Relaxed structures from a DFT study of the reaction In(CH3)3(g) + H* → In(CH3)2* + CH4(g) (exchange with a surface group; the molecule's C atom bonds to the surface group's H atom, and the rest of the molecule stays on the surface) at a surface P atom on H-covered In0.5Ga0.5P(001)-2×2

They can include metastable forms and reference structures, such as a clean host or a free molecule. Learned potentials proposed many of the starting structures, and made any amorphous part.

A slab (C3Ga12H25In13P32), relaxed in r2SCAN+rVV10 with the first 28 atoms held:
85
Lattice="11.3226 0 0 0 11.3226 0 0 0 27.5" pbc="T T F"
H 0.646 0.646 6
H 6.308 0.646 6
H 2.184 2.184 6
H 7.846 2.184 6
H 5.015 5.015 6
H 10.676 5.015 6
H 0.646 6.308 6
H 6.308 6.308 6
H 2.184 7.846 6
H 7.846 7.846 6
H 5.015 10.676 6
H 10.676 10.676 6
P 1.415 1.415 6.929
P 7.077 1.415 6.929
P 4.246 4.246 6.929
P 9.907 4.246 6.929
P 1.415 7.077 6.929
P 7.077 7.077 6.929
P 4.246 9.907 6.929
P 9.907 9.907 6.929
Ga 2.831 0 8.344
In 8.492 0 8.344
Ga 0 2.831 8.344
Ga 5.661 2.831 8.344
In 2.831 5.661 8.344
Ga 8.492 5.661 8.344
In 0 8.492 8.344
In 5.661 8.492 8.344
P 4.236 1.457 9.659
P 1.405 4.13 9.735
P 7.236 4.104 9.652
P 9.933 1.563 9.813
P 9.795 7.074 9.765
P 4.153 7.181 9.824
P 1.474 10.021 9.766
P 7.121 9.902 9.851
Ga 0.033 0.1 11.007
Ga 2.851 2.801 11.007
In 5.747 5.637 10.989
Ga 8.581 8.593 11.088
In 5.697 0.093 11.323
Ga 8.55 2.892 11.293
In 11.316 5.625 11.257
In 2.841 8.635 11.429
P 1.508 1.388 12.3
P 4.229 4.156 12.327
P 7.156 7.229 12.337
P 9.977 10.016 12.311
P 7.183 1.575 12.831
P 9.836 4.247 12.801
P 1.457 7.017 12.872
P 4.372 9.944 12.971
Ga 3.09 5.548 13.845
Ga 5.458 2.968 13.942
Ga 5.838 8.34 13.905
Ga 8.758 11.302 13.884
In 0.096 2.641 13.999
In 8.472 5.984 14.098
In 11.132 8.587 14.121
In 2.859 0.291 14.176
P 7.706 9.384 15.026
P 2.252 3.686 15.145
P 6.306 4.947 15.088
P 4.795 6.576 15.129
P 0.692 10.712 15.309
P 10.34 0.853 15.456
P 3.864 2.18 15.528
P 9.227 7.861 15.655
H 1.373 6.709 15.957
H 4.147 9.769 16.129
H 7.288 9.85 16.295
H 1.985 4.136 16.459
H 6.441 4.635 16.46
H 0.927 10.402 16.668
C 1.498 6.992 17.007
H 0.888 7.879 17.194
C 4.148 9.533 17.198
In 3.609 7.421 17.49
H 1.103 6.18 17.622
H 5.139 9.759 17.593
H 3.43 10.192 17.69
H 4.53 5.122 18.686
C 4.632 6.177 18.948
H 5.693 6.424 18.994
H 4.204 6.321 19.941

A slab (C3Ga12H25In13P32), relaxed in r2SCAN+rVV10 with the first 28 atoms held:
85
Lattice="11.3226 0 0 0 11.3226 0 0 0 27.5" pbc="T T F"
H 0.646 0.646 6
H 6.308 0.646 6
H 2.184 2.184 6
H 7.846 2.184 6
H 5.015 5.015 6
H 10.676 5.015 6
H 0.646 6.308 6
H 6.308 6.308 6
H 2.184 7.846 6
H 7.846 7.846 6
H 5.015 10.676 6
H 10.676 10.676 6
P 1.415 1.415 6.929
P 7.077 1.415 6.929
P 4.246 4.246 6.929
P 9.907 4.246 6.929
P 1.415 7.077 6.929
P 7.077 7.077 6.929
P 4.246 9.907 6.929
P 9.907 9.907 6.929
Ga 2.831 0 8.344
In 8.492 0 8.344
Ga 0 2.831 8.344
Ga 5.661 2.831 8.344
In 2.831 5.661 8.344
Ga 8.492 5.661 8.344
In 0 8.492 8.344
In 5.661 8.492 8.344
P 4.233 1.461 9.659
P 1.408 4.128 9.737
P 7.233 4.104 9.651
P 9.936 1.562 9.811
P 9.8 7.072 9.766
P 4.15 7.182 9.825
P 7.119 9.902 9.847
P 1.475 10.018 9.768
Ga 0.042 0.106 11.008
Ga 2.848 2.797 11.019
In 5.74 5.634 10.99
Ga 8.579 8.592 11.079
In 5.687 0.088 11.316
Ga 8.549 2.89 11.286
In 0.005 5.63 11.26
In 2.846 8.637 11.438
P 1.531 1.361 12.314
P 4.218 4.166 12.339
P 7.16 7.226 12.327
P 9.962 10.031 12.299
P 7.17 1.573 12.819
P 9.847 4.24 12.784
P 1.462 7.023 12.895
P 4.379 9.944 12.977
Ga 5.454 2.962 13.936
Ga 3.085 5.546 13.879
Ga 5.844 8.327 13.901
Ga 8.736 11.307 13.878
In 0.098 2.628 13.978
In 8.487 5.976 14.073
In 11.123 8.62 14.093
In 2.866 0.262 14.238
P 7.714 9.368 15.031
P 6.338 4.928 15.066
P 4.829 6.555 15.138
P 2.235 3.677 15.151
P 0.645 10.746 15.319
P 10.296 0.882 15.443
P 3.866 2.192 15.539
P 9.245 7.845 15.635
H 3.045 9.249 15.926
H 7.3 9.815 16.309
H 4.612 10.02 16.293
H 6.485 4.621 16.44
H 1.944 4.112 16.465
C 3.754 9.496 16.723
H 0.851 10.419 16.677
H 3.266 10.157 17.441
H 1.87 6.385 17.584
In 4.359 7.575 17.649
H 7.086 7.169 17.758
C 2.69 6.333 18.305
H 2.996 5.292 18.417
C 6.355 7.463 18.515
H 6.657 8.436 18.91
H 2.31 6.676 19.27
H 6.39 6.734 19.326

A slab (C3Ga12H25In13P32), relaxed in r2SCAN+rVV10 with the first 28 atoms held:
85
Lattice="11.3226 0 0 0 11.3226 0 0 0 27.5" pbc="T T F"
H 0.646 0.646 6
H 6.308 0.646 6
H 2.184 2.184 6
H 7.846 2.184 6
H 5.015 5.015 6
H 10.676 5.015 6
H 0.646 6.308 6
H 6.308 6.308 6
H 2.184 7.846 6
H 7.846 7.846 6
H 5.015 10.676 6
H 10.676 10.676 6
P 1.415 1.415 6.929
P 7.077 1.415 6.929
P 4.246 4.246 6.929
P 9.907 4.246 6.929
P 1.415 7.077 6.929
P 7.077 7.077 6.929
P 4.246 9.907 6.929
P 9.907 9.907 6.929
Ga 2.831 0 8.344
In 8.492 0 8.344
Ga 0 2.831 8.344
Ga 5.661 2.831 8.344
In 2.831 5.661 8.344
Ga 8.492 5.661 8.344
In 0 8.492 8.344
In 5.661 8.492 8.344
P 4.236 1.458 9.666
P 1.406 4.132 9.735
P 7.233 4.106 9.652
P 9.931 1.564 9.802
P 9.798 7.072 9.774
P 4.153 7.18 9.819
P 7.121 9.9 9.849
P 1.478 10.016 9.768
Ga 0.028 0.098 10.99
Ga 2.856 2.812 11.011
In 5.749 5.645 10.993
Ga 8.57 8.586 11.094
In 5.695 0.081 11.327
Ga 8.554 2.891 11.282
In 0.008 5.629 11.268
In 2.849 8.627 11.433
P 1.491 1.393 12.281
P 4.22 4.183 12.338
P 9.966 10.027 12.301
P 7.14 7.238 12.353
P 7.192 1.567 12.82
P 9.84 4.242 12.789
P 1.478 7.013 12.896
P 4.392 9.914 12.979
Ga 5.519 3.01 13.899
Ga 3.152 5.595 13.907
Ga 8.756 11.292 13.898
In 0.083 2.63 13.992
Ga 5.817 8.285 13.978
In 2.824 0.232 14.115
In 8.467 5.968 14.082
In 11.127 8.594 14.083
P 7.723 9.364 15.042
P 2.228 3.703 15.131
P 6.317 4.951 15.094
P 4.803 6.575 15.297
P 0.679 10.71 15.307
P 3.838 2.18 15.365
P 10.336 0.855 15.466
P 9.254 7.835 15.632
H 4.992 10.385 16.108
H 7.355 9.83 16.326
H 6.513 4.548 16.435
H 1.992 4.049 16.483
H 0.939 10.405 16.662
H 3.432 9.936 16.822
C 4.413 10.372 17.036
H 6.848 1.97 17.479
H 4.925 9.701 17.73
In 4.261 1.091 17.866
H 1.535 1.448 18.113
C 6.162 2.061 18.326
H 6.013 3.12 18.545
C 2.37 1.67 18.781
H 2.357 2.736 19.011
H 6.639 1.599 19.191
H 2.21 1.123 19.712

A slab (C2Ga12H21In13P32), relaxed in r2SCAN+rVV10 with the first 28 atoms held:
80
Lattice="11.3226 0 0 0 11.3226 0 0 0 27.5" pbc="T T F"
H 0.646 0.646 6
H 6.308 0.646 6
H 2.184 2.184 6
H 7.846 2.184 6
H 5.015 5.015 6
H 10.676 5.015 6
H 0.646 6.308 6
H 6.308 6.308 6
H 2.184 7.846 6
H 7.846 7.846 6
H 5.015 10.676 6
H 10.676 10.676 6
P 1.415 1.415 6.929
P 7.077 1.415 6.929
P 4.246 4.246 6.929
P 9.907 4.246 6.929
P 1.415 7.077 6.929
P 7.077 7.077 6.929
P 4.246 9.907 6.929
P 9.907 9.907 6.929
Ga 2.831 0 8.344
In 8.492 0 8.344
Ga 0 2.831 8.344
Ga 5.661 2.831 8.344
In 2.831 5.661 8.344
Ga 8.492 5.661 8.344
In 0 8.492 8.344
In 5.661 8.492 8.344
P 4.235 1.459 9.661
P 1.403 4.134 9.737
P 7.235 4.103 9.655
P 9.931 1.564 9.807
P 9.799 7.073 9.764
P 4.152 7.179 9.822
P 1.477 10.016 9.766
P 7.115 9.906 9.853
Ga 0.032 0.098 10.99
Ga 2.858 2.812 11.01
In 5.739 5.634 10.995
Ga 8.578 8.592 11.079
In 5.707 0.114 11.331
Ga 8.554 2.887 11.299
In 11.305 5.619 11.264
In 2.843 8.627 11.43
P 1.497 1.395 12.281
P 4.244 4.144 12.345
P 7.178 7.209 12.324
P 9.969 10.023 12.298
P 7.182 1.589 12.847
P 9.82 4.256 12.803
P 1.458 7.012 12.884
P 4.371 9.947 12.97
Ga 3.069 5.516 13.837
Ga 5.879 8.364 13.853
Ga 8.757 11.317 13.871
In 0.072 2.636 13.972
Ga 5.54 3.089 14.018
In 2.853 0.314 14.14
In 8.323 5.871 14.147
In 11.092 8.571 14.086
P 4.897 6.495 15.014
P 7.728 9.374 15.018
P 2.237 3.66 15.138
P 0.688 10.697 15.277
P 10.345 0.847 15.447
P 6.364 4.851 15.42
P 3.865 2.178 15.508
P 9.213 7.816 15.619
H 7.295 9.84 16.284
H 1.933 4.1 16.45
H 0.925 10.392 16.639
H 1.759 7.956 16.722
In 4.255 7.153 17.378
H 1.653 6.364 17.475
C 2.114 7.35 17.558
H 6.838 7.078 18.187
H 1.806 7.81 18.495
C 5.943 7.476 18.663
H 6.065 8.548 18.826
H 5.791 6.994 19.628
